Relaxed point defects in SnGeSi2 (I-42d)

Each is one defect in a periodic cell, named by the atoms that it adds and removes. Nearby atoms may have rearranged, and its site needn't be the most stable one. Unless it was free, the lattice is the bulk crystal's, which may come from another functional.

One interstitial Sn atom (Ge12Si24Sn13, charge +2), loosely relaxed in r2SCAN:
49
Lattice="2.8945 -8.6834 -5.7534 2.8945 8.6834 -5.7534 8.6834 -2.8945 5.7534" pbc="T T T"
Sn 5.735 -2.905 -8.669
Si 4.102 1.522 -7.449
Si 7.274 -1.346 -7.302
Si 4.303 -4.475 -7.213
Sn 8.797 -3.034 -5.938
Sn 5.587 0.163 -5.925
Ge 5.747 -5.766 -5.791
Ge 5.737 5.824 -5.758
Si 4.463 -7.223 -4.354
Ge 7.194 -1.443 -4.425
Si 10.203 -1.416 -4.402
Si 7.052 -4.333 -4.337
Si 12.859 -4.288 -4.335
Si 4.346 -1.495 -4.253
Si 7.118 1.508 -4.264
Si 4.479 4.365 -4.314
Sn 2.873 -5.712 -3.002
Ge 11.468 -2.873 -2.994
Ge 5.797 -8.652 -2.943
Sn 8.682 -5.754 -2.905
Sn 2.837 0.053 -2.855
Ge 5.758 2.912 -2.886
Ge 5.68 -2.972 -2.785
Sn 8.77 0.103 -2.743
Si 7.355 4.117 -1.577
Si 10.1 -9.955 -1.466
Si 7.213 -7.351 -1.493
Si 10.107 -4.14 -1.478
Si 4.23 -4.262 -1.363
Si 1.413 -1.57 -1.444
Si 7.191 -1.581 -1.413
Si 4.317 1.632 -1.443
Si 10.204 1.728 -1.376
Ge 8.636 -8.654 -0.065
Sn 11.518 -5.775 -0.075
Sn 11.543 -11.546 -0.038
Sn 5.806 -5.786 -0.007
Ge 8.686 -2.868 -0.031
Sn 5.757 0.047 -0.009
Sn 11.542 0.065 0.02
Ge 8.681 2.923 0.007
Si 9.922 -7.187 1.364
Si 7.39 -4.308 1.393
Si 4.177 -1.43 1.401
Si 9.95 -1.412 1.424
Si 7.368 1.473 1.417
Ge 8.689 -5.734 2.827
Sn 5.81 -2.848 2.798
Ge 8.652 0.026 2.852

One interstitial Sn atom (Ge12Si24Sn13, charge -2), loosely relaxed in r2SCAN:
49
Lattice="2.8945 -8.6834 -5.7534 2.8945 8.6834 -5.7534 8.6834 -2.8945 5.7534" pbc="T T T"
Sn 5.873 -2.877 -8.604
Ge 8.663 0 -8.581
Si 4.419 -4.46 -7.169
Si 7.321 -1.365 -7.092
Si 4.331 1.363 -7.145
Sn 8.871 -3.2 -6
Ge 5.733 -0.057 -5.861
Sn 2.957 -2.847 -5.801
Ge 11.546 -0.014 -5.763
Ge 5.803 -5.769 -5.67
Sn 14.413 -2.893 -5.665
Sn 8.623 2.924 -5.711
Ge 5.823 5.726 -5.677
Sn 3.191 2.579 -5.254
Si 10.232 -1.555 -4.447
Si 6.916 1.432 -4.43
Si 4.465 -7.221 -4.252
Si 7.129 -4.251 -4.316
Si 4.442 -1.378 -4.264
Si 4.711 4.293 -4.071
Si 12.849 -4.191 -4.038
Sn 8.593 -0.06 -3.197
Ge 5.815 -2.814 -2.883
Sn 2.873 -5.716 -2.849
Ge 11.502 -2.707 -2.782
Sn 8.574 -5.715 -2.748
Ge 5.94 2.81 -2.712
Sn 2.791 -0.171 -2.605
Si 9.657 2.111 -2.506
Si 7.955 3.609 -1.711
Si 7.261 -1.433 -1.486
Si 10.133 -9.983 -1.387
Si 7.176 -7.364 -1.361
Si 4.366 -4.132 -1.448
Si 10.13 -4.116 -1.407
Si 4.324 1.586 -1.354
Si 1.161 -1.897 -1.203
Sn 10.843 2.043 -0.292
Ge 8.734 -2.689 -0.09
Sn 5.796 0.03 0.087
Ge 8.56 3.019 0.52
Si 7.428 -4.155 1.221
Si 10.052 -7.239 1.301
Si 4.198 -1.455 1.502
Si 9.961 -1.533 1.649
Si 7.26 1.454 1.683
Ge 8.789 -5.636 2.478
Sn 5.864 -2.9 2.875
Ge 8.69 0.022 2.978

One interstitial Sn atom (Ge12Si24Sn13, charge -4), loosely relaxed in r2SCAN:
49
Lattice="2.8945 -8.6834 -5.7534 2.8945 8.6834 -5.7534 8.6834 -2.8945 5.7534" pbc="T T T"
Sn 5.681 2.878 -8.55
Sn 5.827 -2.647 -8.377
Si 5.248 0.244 -7.986
Si 4.26 -4.395 -7.15
Si 7.262 -1.002 -6.975
Sn 3.424 2.06 -6.512
Ge 5.749 -5.725 -5.76
Sn 8.675 -2.801 -5.751
Ge 5.751 5.784 -5.781
Ge 11.495 0.049 -5.667
Sn 8.635 2.939 -5.717
Sn 14.391 -2.896 -5.627
Ge 5.616 0.18 -5.592
Si 4.737 3.779 -4.915
Si 4.476 -7.148 -4.289
Si 7.077 -4.278 -4.32
Si 12.742 -4.405 -4.244
Si 4.4 -1.387 -4.225
Si 10.226 -1.412 -4.235
Si 7.065 1.506 -4.203
Sn 8.674 -5.7 -2.853
Ge 5.775 -2.857 -2.882
Ge 11.551 -2.845 -2.857
Ge 5.712 2.955 -2.899
Ge 5.799 -8.597 -2.845
Sn 8.681 0.018 -2.803
Sn 2.795 0.079 -2.829
Ge 11.525 2.921 -2.818
Sn 8.616 5.835 -2.829
Si 4.331 -4.162 -1.464
Si 7.233 -7.305 -1.395
Si 10.108 -4.105 -1.386
Si 7.184 -1.559 -1.389
Si 1.381 -1.544 -1.375
Si 4.286 1.671 -1.429
Si 7.108 4.25 -1.446
Si 10.024 -9.958 -1.306
Si 10.169 1.567 -1.34
Ge 8.554 2.904 -0.124
Sn 5.715 0.047 0.033
Sn 11.499 -5.749 0.066
Ge 8.657 -2.815 0.057
Sn 10.89 1.223 1.145
Si 9.917 -7.188 1.519
Si 7.346 -4.29 1.5
Si 4.114 -1.426 1.483
Si 9.991 -1.288 1.454
Si 7.335 1.497 1.476
Ge 8.552 0.004 2.983

One interstitial Sn atom (Ge12Si24Sn13, charge +1, atomic moments summing to 0.4 μB), loosely relaxed in r2SCAN:
49
Lattice="2.8945 -8.6834 -5.7534 2.8945 8.6834 -5.7534 8.6834 -2.8945 5.7534" pbc="T T T"
Sn 5.763 -2.901 -8.654
Si 4.048 1.567 -7.511
Si 7.259 -1.315 -7.258
Si 4.307 -4.476 -7.21
Sn 5.493 0.201 -6.002
Sn 8.748 -3.015 -5.92
Ge 5.746 -5.772 -5.783
Sn 8.683 2.867 -5.754
Ge 5.746 5.804 -5.757
Si 7.061 -4.329 -4.353
Si 10.2 -1.43 -4.421
Ge 7.172 -1.186 -4.441
Si 4.464 -7.232 -4.345
Si 12.865 -4.305 -4.316
Si 4.387 -1.478 -4.265
Si 7.114 1.461 -4.252
Si 4.503 4.345 -4.297
Sn 2.881 -5.697 -3.008
Ge 11.453 -2.892 -3.015
Ge 5.788 -8.67 -2.929
Sn 8.667 -5.763 -2.912
Sn 2.852 0.033 -2.867
Ge 5.77 2.883 -2.873
Ge 5.698 -2.974 -2.827
Sn 8.861 0.079 -2.705
Si 10.103 -9.968 -1.469
Si 7.217 -7.367 -1.488
Si 10.094 -4.146 -1.484
Si 7.195 -1.575 -1.452
Si 7.329 4.114 -1.533
Si 4.253 -4.263 -1.367
Si 1.422 -1.574 -1.436
Si 4.308 1.619 -1.439
Si 10.233 1.748 -1.347
Ge 8.65 -8.664 -0.064
Sn 11.528 -5.753 -0.077
Sn 11.541 -11.557 -0.026
Ge 8.663 -2.877 -0.038
Sn 5.76 0.03 -0.019
Sn 11.552 0.053 0.039
Ge 8.68 2.925 0.012
Si 9.935 -7.173 1.348
Si 7.375 -4.324 1.398
Si 4.178 -1.439 1.411
Si 9.952 -1.438 1.422
Si 7.366 1.462 1.419
Ge 8.699 -5.729 2.824
Sn 5.792 -2.875 2.818
Ge 8.66 0.014 2.849

One interstitial Ge atom (Ge13Si24Sn12, charge -2), loosely relaxed in r2SCAN:
49
Lattice="2.8945 -8.6834 -5.7534 2.8945 8.6834 -5.7534 8.6834 -2.8945 5.7534" pbc="T T T"
Sn 5.759 -2.858 -8.6
Si 4.498 1.079 -7.331
Si 4.278 -4.513 -7.212
Si 7.215 -1.252 -7.154
Sn 3.784 3.372 -6.743
Ge 5.808 -5.781 -5.831
Sn 8.637 -2.849 -5.754
Ge 5.808 -0.034 -5.693
Ge 11.492 -0.001 -5.654
Sn 8.646 2.927 -5.729
Ge 5.776 5.817 -5.711
Si 4.608 -7.314 -4.435
Si 4.394 4.328 -4.383
Si 12.805 -4.379 -4.322
Si 7.058 -4.337 -4.321
Si 4.437 -1.478 -4.312
Si 7.069 1.477 -4.279
Si 10.204 -1.456 -4.234
Sn 3.05 -5.901 -3.023
Ge 5.811 -8.673 -2.85
Sn 8.644 -5.803 -2.879
Ge 11.537 -2.952 -2.886
Ge 5.739 -2.913 -2.879
Sn 2.839 0 -2.916
Ge 5.715 2.918 -2.95
Sn 8.639 5.825 -2.861
Sn 8.636 -0.003 -2.808
Ge 11.478 2.877 -2.825
Si 4.33 1.602 -1.501
Si 7.118 4.248 -1.469
Si 7.21 -7.36 -1.377
Si 4.291 -4.222 -1.445
Si 10.079 -4.214 -1.413
Si 1.414 -1.61 -1.437
Si 7.159 -1.601 -1.428
Si 10.011 -9.999 -1.299
Si 10.046 1.55 -1.29
Sn 11.499 -5.852 0.027
Ge 8.612 -2.899 -0.034
Sn 5.753 0.041 0.001
Ge 8.551 2.933 -0.046
Sn 11.544 5.749 0.013
Ge 10.588 0.716 1.054
Si 7.346 -4.302 1.463
Si 9.852 -1.47 1.456
Si 4.199 -1.391 1.46
Si 7.365 1.437 1.462
Si 9.934 -7.302 1.575
Ge 8.536 -0.077 2.972

One interstitial Ge atom (Ge13Si24Sn12, charge -1, atomic moments summing to 0.4 μB), loosely relaxed in r2SCAN:
49
Lattice="2.8945 -8.6834 -5.7534 2.8945 8.6834 -5.7534 8.6834 -2.8945 5.7534" pbc="T T T"
Sn 5.715 -2.865 -8.56
Ge 8.695 -0.02 -8.614
Si 4.497 1.085 -7.313
Si 4.257 -4.525 -7.175
Si 7.233 -1.289 -7.151
Sn 3.766 3.399 -6.727
Ge 5.799 -5.792 -5.81
Sn 8.651 -2.882 -5.742
Ge 5.821 -0.05 -5.703
Ge 11.492 -0.002 -5.674
Sn 8.644 2.923 -5.746
Ge 5.752 5.809 -5.746
Si 4.593 -7.326 -4.422
Si 12.803 -4.381 -4.32
Si 7.055 -4.347 -4.313
Si 4.447 -1.475 -4.311
Si 7.077 1.468 -4.29
Si 4.402 4.353 -4.321
Si 10.213 -1.456 -4.246
Sn 3.029 -5.898 -3.019
Sn 8.637 -5.798 -2.859
Ge 5.748 -2.909 -2.876
Ge 11.542 -2.941 -2.888
Sn 2.858 0.006 -2.908
Ge 5.726 2.894 -2.934
Ge 11.499 2.896 -2.861
Sn 8.646 5.795 -2.868
Sn 8.645 0.004 -2.82
Si 4.289 -4.217 -1.454
Si 1.407 -1.595 -1.453
Si 4.33 1.596 -1.479
Si 7.129 4.228 -1.469
Si 7.196 -7.375 -1.393
Si 10.087 -4.201 -1.415
Si 7.172 -1.589 -1.43
Si 10.004 -10.012 -1.317
Si 10.04 1.615 -1.343
Sn 11.503 -5.832 0.031
Ge 8.638 -2.869 -0.03
Sn 5.749 0.022 0.009
Ge 8.536 2.925 -0.017
Sn 11.533 5.748 0.01
Ge 10.587 0.784 1.035
Si 7.354 -4.301 1.432
Si 9.939 -7.292 1.539
Si 4.189 -1.433 1.452
Si 9.89 -1.446 1.471
Si 7.339 1.431 1.48
Ge 8.537 -0.079 2.973

One interstitial Si atom (Ge12Si25Sn12, charge -2), loosely relaxed in r2SCAN:
49
Lattice="2.8945 -8.6834 -5.7534 2.8945 8.6834 -5.7534 8.6834 -2.8945 5.7534" pbc="T T T"
Si 6.656 0.56 -9.409
Sn 5.88 -2.787 -8.797
Ge 8.728 -0.104 -8.501
Si 4.921 1.029 -7.722
Si 4.456 -4.285 -7.346
Si 7.379 -1.489 -7.098
Sn 3.054 2.651 -5.953
Ge 5.814 -5.607 -5.869
Sn 2.915 -2.871 -5.785
Ge 5.915 -0.083 -5.811
Sn 8.793 -3.065 -5.676
Sn 8.723 2.888 -5.706
Ge 5.836 5.745 -5.701
Si 3.719 -6.189 -4.948
Si 12.708 -4.517 -4.432
Si 4.449 4.251 -4.406
Si 7.094 -4.358 -4.255
Si 10.313 -1.461 -4.304
Si 4.496 -1.395 -4.339
Si 7.08 1.434 -4.323
Ge 11.649 -2.917 -2.958
Ge 5.826 -2.823 -2.896
Sn 2.865 0.019 -2.899
Sn 8.712 0.009 -2.893
Ge 5.755 2.879 -2.892
Ge 11.397 3.013 -2.874
Sn 8.686 -5.8 -2.818
Sn 2.704 -5.265 -2.76
Si 1.55 -1.755 -1.549
Si 7.292 4.124 -1.501
Si 7.277 -7.429 -1.37
Si 4.464 -4.101 -1.369
Si 10.162 -4.131 -1.441
Si 7.261 -1.555 -1.426
Si 10.175 1.517 -1.393
Si 4.305 1.579 -1.406
Si 10.739 -9.678 -0.896
Ge 8.565 2.694 -0.051
Sn 11.542 5.368 -0.089
Ge 8.677 -2.872 0.024
Sn 5.707 -0.067 0.041
Ge 8.751 -8.69 0.062
Si 9.786 -6.994 1.422
Si 10 -1.381 1.415
Si 7.248 -4.178 1.499
Si 4.179 -1.509 1.542
Si 7.297 1.358 1.486
Ge 8.773 0.064 2.896
Sn 5.891 -2.67 3.114

One interstitial Si atom (Ge12Si25Sn12, charge -4), loosely relaxed in r2SCAN:
49
Lattice="2.8945 -8.6834 -5.7534 2.8945 8.6834 -5.7534 8.6834 -2.8945 5.7534" pbc="T T T"
Sn 5.794 2.842 -8.621
Sn 5.958 -2.689 -8.33
Si 4.525 0.996 -7.316
Si 4.412 -4.442 -7.219
Si 7.403 -1.117 -6.943
Sn 3.04 2.544 -6.027
Ge 5.798 -5.791 -5.774
Sn 2.921 -2.911 -5.765
Sn 14.391 -2.861 -5.683
Sn 8.764 -2.832 -5.703
Sn 8.65 2.877 -5.738
Ge 5.819 5.744 -5.731
Ge 5.84 0.02 -5.604
Si 4.344 4.341 -4.43
Si 4.516 -7.229 -4.309
Si 12.871 -4.52 -4.326
Si 7.122 -4.33 -4.338
Si 4.46 -1.439 -4.252
Si 10.366 -1.418 -4.257
Si 7.027 1.554 -4.201
Ge 5.829 -8.656 -2.866
Sn 8.709 -5.779 -2.866
Ge 11.602 -2.994 -2.936
Ge 5.792 -2.923 -2.888
Sn 8.679 0.015 -2.869
Ge 11.535 2.847 -2.915
Ge 5.623 2.977 -2.92
Sn 2.769 -0.089 -2.792
Si 10.207 -9.899 -1.497
Si 4.294 1.581 -1.468
Si 7.078 4.297 -1.531
Si 7.26 -7.363 -1.409
Si 4.343 -4.22 -1.43
Si 10.133 -4.177 -1.406
Si 7.222 -1.6 -1.448
Si 10.115 1.583 -1.408
Si 1.274 -1.73 -1.268
Ge 8.45 2.977 -0.181
Ge 8.722 -8.691 -0.024
Ge 8.652 -2.886 0.001
Sn 5.769 0.007 -0.032
Si 11.069 2.339 0.525
Si 10.004 -7.242 1.45
Si 7.369 -4.351 1.428
Si 10.057 -1.462 1.366
Si 4.189 -1.435 1.448
Si 7.369 1.509 1.369
Ge 8.797 0.097 2.722
Sn 5.8 -2.858 2.878

One interstitial Si atom (Ge12Si25Sn12, charge -3, atomic moments summing to 0.4 μB), loosely relaxed in r2SCAN:
49
Lattice="2.8945 -8.6834 -5.7534 2.8945 8.6834 -5.7534 8.6834 -2.8945 5.7534" pbc="T T T"
Sn 5.798 2.852 -8.603
Sn 5.918 -2.773 -8.324
Si 4.373 -4.472 -7.18
Si 4.497 1.082 -7.23
Si 7.411 -1.196 -7.001
Ge 5.8 -5.794 -5.76
Sn 2.896 -2.922 -5.734
Sn 8.767 -2.872 -5.705
Sn 14.424 -2.843 -5.717
Ge 5.865 -0.033 -5.657
Sn 8.659 2.869 -5.739
Ge 5.825 5.759 -5.742
Si 4.352 4.384 -4.413
Si 4.516 -7.23 -4.3
Si 12.88 -4.43 -4.344
Si 7.12 -4.335 -4.328
Si 4.478 -1.459 -4.272
Si 10.39 -1.471 -4.27
Si 7.055 1.49 -4.233
Ge 5.64 2.941 -2.969
Ge 5.83 -8.676 -2.883
Sn 8.703 -5.784 -2.858
Ge 11.631 -2.984 -2.878
Ge 5.804 -2.921 -2.886
Sn 8.71 -0.012 -2.876
Ge 11.54 2.856 -2.907
Sn 2.806 -0.082 -2.817
Si 7.066 4.282 -1.575
Si 10.19 -9.913 -1.503
Si 4.3 1.594 -1.476
Si 7.253 -7.38 -1.413
Si 4.359 -4.21 -1.428
Si 10.137 -4.187 -1.397
Si 7.236 -1.601 -1.45
Si 10.067 1.644 -1.412
Si 1.315 -1.702 -1.306
Sn 11.635 -0.255 -0.235
Ge 8.427 3.042 -0.142
Ge 8.719 -8.702 -0.015
Ge 8.655 -2.892 0
Sn 5.792 0.031 -0.045
Si 11.029 2.382 0.552
Si 7.372 -4.352 1.425
Si 10.037 -1.467 1.391
Si 4.213 -1.425 1.419
Si 7.373 1.519 1.379
Si 9.987 -7.26 1.471
Ge 8.767 0.087 2.746
Sn 5.8 -2.865 2.859

Ge in place of one Si atom (Ge13Si23Sn12, charge -2), loosely relaxed in r2SCAN:
48
Lattice="2.8945 -8.6834 -5.7534 2.8945 8.6834 -5.7534 8.6834 -2.8945 5.7534" pbc="T T T"
Sn 5.797 -2.877 -8.635
Ge 8.737 -0.077 -8.549
Si 4.321 -4.447 -7.192
Si 4.371 1.356 -7.221
Si 7.219 -1.3 -7.137
Ge 5.805 -5.72 -5.798
Sn 14.402 -2.854 -5.753
Ge 5.756 0.027 -5.752
Sn 2.902 2.895 -5.76
Sn 8.674 -2.906 -5.726
Ge 5.243 -7.983 -5.028
Si 7.074 -4.334 -4.282
Si 12.86 -4.324 -4.297
Si 10.296 -1.456 -4.311
Si 4.479 -1.433 -4.313
Si 7.119 1.457 -4.344
Si 4.503 4.352 -4.322
Sn 3.069 -5.999 -3.112
Sn 8.671 -5.805 -2.871
Ge 5.766 -2.892 -2.854
Sn 2.893 0.007 -2.857
Sn 8.69 0 -2.886
Ge 5.828 2.895 -2.914
Ge 11.575 -2.893 -2.835
Si 4.253 -4.245 -1.514
Si 4.367 1.633 -1.459
Si 10.089 -9.962 -1.438
Si 7.238 -7.39 -1.407
Si 10.109 -4.196 -1.414
Si 1.407 -1.573 -1.428
Si 7.241 -1.591 -1.427
Si 10.131 1.608 -1.438
Si 7.236 4.201 -1.435
Ge 8.695 -8.657 0.023
Sn 11.543 -5.793 0.035
Sn 5.775 -5.747 -0.049
Ge 2.888 -2.893 -0.038
Ge 8.669 -2.896 0.012
Sn 5.782 -0.001 -0.006
Ge 8.675 2.902 0.002
Si 4.206 -1.47 1.414
Si 9.983 -1.436 1.444
Si 7.382 1.444 1.441
Si 10.022 -7.29 1.526
Si 7.394 -4.375 1.452
Ge 8.707 -5.809 2.857
Sn 5.809 -2.923 2.858
Ge 8.675 0.002 2.88

One interstitial Ge atom (Ge25Si48Sn24, charge +2), relaxed in r2SCAN:
97
Lattice="-8.6834 -8.6834 -5.7534 8.6834 -8.6834 -5.7534 5.789 -5.789 11.5067" pbc="T T T"
Si 1.635 -15.878 -10.032
Sn -0.001 -14.454 -8.616
Si -4.316 -12.897 -7.214
Si 1.451 -12.87 -7.182
Si 1.476 -18.634 -7.148
Sn 2.886 -14.477 -5.752
Ge -5.713 -11.571 -5.754
Ge -0.001 -11.576 -5.753
Sn 2.887 -8.685 -5.751
Ge -0.005 -17.358 -5.733
Sn -2.886 -14.469 -5.738
Ge 5.716 -11.584 -5.75
Si 4.488 -18.809 -4.317
Si 1.298 -15.916 -4.306
Si -1.287 -13.021 -4.314
Si 4.47 -13.047 -4.292
Si -4.465 -10.114 -4.295
Si 1.301 -10.141 -4.32
Si 7.067 -10.098 -4.282
Si -1.278 -7.249 -4.336
Si 4.488 -7.231 -4.333
Sn 2.893 -17.369 -2.876
Ge 0.004 -14.467 -2.875
Ge 5.782 -14.49 -2.874
Sn -2.882 -11.585 -2.872
Sn 2.886 -11.58 -2.865
Ge -5.784 -8.686 -2.87
Ge 0 -8.696 -2.889
Sn -2.947 -5.861 -2.945
Sn 2.898 -5.789 -2.884
Ge 5.756 -8.634 -2.832
Sn 8.676 -11.584 -2.723
Si 4.306 -21.523 -1.47
Si 1.484 -7.426 -1.472
Si -1.493 -4.25 -1.492
Si -1.441 -15.765 -1.448
Si 4.341 -15.78 -1.438
Si 1.444 -13.18 -1.435
Si 7.197 -13.223 -1.396
Si -1.44 -9.982 -1.444
Si 4.345 -9.998 -1.43
Si -4.35 -7.399 -1.422
Si 7.25 -7.374 -1.427
Sn 5.808 -23.026 -0.004
Ge 2.885 -20.243 0.004
Sn 0.007 -17.358 -0.012
Sn 5.791 -17.369 0.002
Ge -2.882 -14.472 -0.012
Ge 2.905 -14.47 -0.009
Ge 8.687 -14.489 0.019
Sn 0.008 -11.57 -0.004
Sn 5.785 -11.58 0.026
Ge -2.897 -8.704 -0.01
Ge 2.903 -8.699 0.009
Sn -0.004 -5.918 0
Ge -0.004 -2.885 0.062
Si 4.194 -18.814 1.436
Si 1.617 -15.927 1.419
Si 7.382 -15.928 1.444
Si -1.61 -13.004 1.415
Si 4.187 -13.035 1.443
Si 9.97 -13.022 1.436
Si 1.599 -10.136 1.442
Si 7.392 -10.134 1.443
Si 4.205 -7.252 1.429
Si -1.622 -7.283 1.465
Si 1.617 -4.372 1.467
Sn 0.062 -14.397 2.802
Ge 2.905 -17.362 2.872
Ge 8.677 -17.375 2.876
Sn 5.788 -14.478 2.878
Sn 11.571 -14.469 2.866
Ge -2.894 -11.569 2.867
Ge 2.908 -11.572 2.874
Ge 8.684 -11.58 2.883
Sn 0.004 -8.705 2.89
Sn 5.8 -8.686 2.883
Ge 2.929 -5.841 2.917
Si 4.345 -16.075 4.313
Si 10.112 -16.052 4.29
Si 1.466 -12.856 4.319
Si 7.238 -12.881 4.306
Si -1.458 -10.288 4.317
Si 4.35 -10.278 4.308
Si 10.127 -10.278 4.308
Si 1.435 -7.099 4.324
Si 4.348 -4.486 4.316
Sn 2.9 -14.474 5.74
Ge 0.005 -11.57 5.743
Ge 5.793 -11.583 5.737
Sn 2.901 -8.692 5.743
Sn 2.903 -2.906 5.769
Si 1.287 -10.119 7.175
Si 7.107 -10.148 7.159
Si 4.477 -7.214 7.166
Ge 5.795 -8.682 8.561
Si 7.294 -7.328 10.009

One interstitial Si atom (Ge24Si49Sn24, charge +2), relaxed in r2SCAN:
97
Lattice="-8.6834 -8.6834 -5.7534 8.6834 -8.6834 -5.7534 5.789 -5.789 11.5067" pbc="T T T"
Si 1.636 -15.879 -10.032
Sn -0.002 -14.455 -8.618
Si -4.318 -12.897 -7.215
Si 1.451 -12.87 -7.184
Si 1.476 -18.633 -7.149
Sn 2.886 -14.478 -5.755
Ge -5.716 -11.568 -5.755
Ge -0.002 -11.576 -5.754
Ge 5.717 -11.588 -5.751
Sn 2.888 -8.685 -5.751
Sn -2.889 -14.474 -5.743
Si 4.487 -18.81 -4.317
Si 1.296 -15.917 -4.309
Si -1.29 -13.024 -4.319
Si 4.469 -13.049 -4.292
Si -4.465 -10.111 -4.296
Si 1.299 -10.141 -4.32
Si 7.098 -10.13 -4.314
Si -1.282 -7.243 -4.332
Si 4.494 -7.237 -4.332
Sn 2.891 -17.369 -2.878
Ge 0.001 -14.469 -2.878
Ge 5.779 -14.492 -2.873
Sn -2.885 -11.587 -2.876
Sn 2.885 -11.581 -2.867
Ge -5.781 -8.684 -2.869
Ge -0.004 -8.696 -2.89
Ge 5.774 -8.653 -2.85
Sn -2.93 -5.841 -2.927
Sn 2.899 -5.793 -2.885
Sn 8.677 -11.585 -2.73
Si 4.307 -21.524 -1.469
Si -1.445 -15.767 -1.45
Si 1.481 -7.425 -1.473
Si -1.463 -4.222 -1.461
Si 4.337 -15.782 -1.435
Si 1.441 -13.181 -1.436
Si 7.197 -13.224 -1.398
Si -1.442 -9.985 -1.446
Si 4.35 -9.999 -1.439
Si -4.345 -7.394 -1.424
Si 7.249 -7.38 -1.435
Sn 5.811 -23.032 -0.006
Ge 2.884 -20.244 0.004
Sn 0.005 -17.358 -0.012
Sn 5.792 -17.37 0
Ge -2.887 -14.472 -0.018
Ge 2.897 -14.472 -0.007
Ge 8.686 -14.489 0.017
Sn 0.005 -11.573 -0.001
Sn 5.783 -11.581 0.023
Ge -2.899 -8.705 -0.012
Ge 2.905 -8.698 0.001
Ge 8.676 -8.675 0.018
Sn -0.008 -5.914 -0.001
Si -0.007 -2.885 0.06
Si 4.193 -18.813 1.436
Si 1.607 -15.926 1.425
Si 7.381 -15.927 1.444
Si -1.612 -13.011 1.417
Si 4.184 -13.036 1.44
Si 9.969 -13.022 1.435
Si 1.6 -10.136 1.438
Si 7.388 -10.133 1.442
Si 4.196 -7.246 1.426
Si 1.585 -4.342 1.436
Si -1.624 -7.284 1.465
Sn 0.04 -14.416 2.82
Ge 2.902 -17.361 2.872
Ge 8.677 -17.375 2.874
Sn 5.786 -14.477 2.877
Sn 11.571 -14.469 2.866
Ge -2.894 -11.571 2.867
Ge 2.903 -11.575 2.872
Ge 8.681 -11.579 2.881
Sn 0.005 -8.705 2.887
Sn 5.792 -8.684 2.879
Ge 2.909 -5.825 2.898
Si 4.343 -16.073 4.314
Si 10.113 -16.053 4.29
Si 1.458 -12.861 4.316
Si 7.238 -12.882 4.305
Si -1.455 -10.289 4.316
Si 4.345 -10.28 4.306
Si 10.125 -10.279 4.307
Si 1.434 -7.095 4.317
Si 4.339 -4.487 4.308
Sn 2.898 -14.469 5.741
Ge 0.009 -11.57 5.745
Ge 5.79 -11.584 5.735
Sn 2.898 -8.689 5.74
Sn 2.903 -2.907 5.767
Si 7.106 -10.151 7.158
Si 1.292 -10.119 7.179
Si 4.476 -7.215 7.165
Ge 5.794 -8.683 8.562
Si 7.264 -7.356 10.039
